Relaxed structures: CdS0.125Se0.875/Zn0.9375Cd0.0625Te on ZnTe(001)

Each layer is strained to the substrate's lattice, and an alloy is one quasirandom cell.

A superlattice of the two layers (Cd25S4Se20Te24Zn23), relaxed in r2SCAN:
96
Lattice="8.6083 0 0 0 8.6083 0 0 0 36.6656" pbc="T T T"
Cd 4.306 4.314 0.731
Cd 0.063 0.006 0.812
Cd 8.605 4.3 0.755
Cd 4.242 8.601 0.789
S 2.163 0.014 2.289
Se 6.445 0.012 2.279
Se 2.162 4.292 2.288
Se 6.444 4.292 2.293
Cd 2.156 6.514 3.744
Cd 2.211 2.097 3.796
Cd 6.452 6.462 3.805
Cd 6.392 2.145 3.854
Se 0.013 2.143 5.295
S 4.286 2.143 5.306
Se 0.017 6.464 5.308
Se 4.287 6.463 5.318
Cd 4.303 0.06 6.795
Cd 4.298 4.242 6.782
Cd 0.004 4.298 6.835
Cd -0.001 0.004 6.852
Se 2.167 0.007 8.363
Se 6.44 0.008 8.363
Se 2.166 4.297 8.359
Se 6.441 4.297 8.36
Cd 6.457 2.149 9.921
Cd 2.151 2.154 9.908
Cd 2.156 6.455 9.897
Cd 6.453 6.46 9.909
Se 0.008 2.137 11.455
Se 4.296 2.138 11.453
Se 0.008 6.471 11.458
Se 4.297 6.471 11.452
Cd 0.063 0.007 13.035
Cd 4.245 0 13.019
Cd 0.005 4.298 12.98
Cd 4.301 4.305 12.966
S 2.163 0.014 14.508
Se 6.449 0.017 14.496
Se 2.161 4.288 14.518
Se 6.449 4.287 14.508
Cd 2.213 2.09 16.013
Cd 2.161 6.516 15.962
Cd 6.45 6.461 16.011
Cd 6.395 2.147 16.069
Se 0.014 2.137 17.52
S 4.29 2.144 17.537
Se 0.013 6.464 17.526
Se 4.293 6.465 17.541
Zn 8.605 0 18.817
Zn 4.307 0.077 18.761
Zn 4.294 4.229 18.751
Zn 0.014 4.295 18.788
Te 2.165 -0.001 20.299
Te 6.443 0.008 20.308
Te 2.163 4.302 20.295
Te 6.449 4.294 20.284
Zn 2.152 2.151 21.797
Zn 6.456 2.157 21.827
Zn 2.163 6.455 21.824
Zn 6.446 6.45 21.812
Te 0.019 2.154 23.327
Te 4.285 2.154 23.332
Te 0.001 6.454 23.344
Te 4.304 6.454 23.366
Zn 0.026 0.015 24.863
Zn 4.279 0.019 24.875
Zn 0.027 4.289 24.868
Zn 4.278 4.284 24.879
Te 6.459 0.097 26.343
Te 6.459 4.209 26.345
Te 2.15 4.307 26.442
Te 2.149 8.607 26.439
Zn 2.151 2.153 27.979
Zn 6.457 2.153 27.98
Zn 2.152 6.457 27.982
Cd 6.457 6.458 27.978
Te 0 2.154 29.514
Te 4.304 2.154 29.513
Te 0.096 6.457 29.613
Te 4.209 6.457 29.612
Zn 0.023 0.029 31.082
Zn 4.281 0.028 31.083
Zn 0.02 4.278 31.084
Zn 4.284 4.279 31.085
Te 2.151 0.026 32.626
Te 6.457 0.004 32.581
Te 2.151 4.28 32.629
Te 6.457 4.302 32.595
Zn 6.456 2.146 34.121
Zn 2.146 6.457 34.12
Zn 6.46 6.464 34.122
Zn 2.151 2.154 34.173
Te 4.299 6.473 35.632
Te 4.312 2.137 35.653
Te 8.6 2.137 35.658
Te 0.004 6.473 35.655
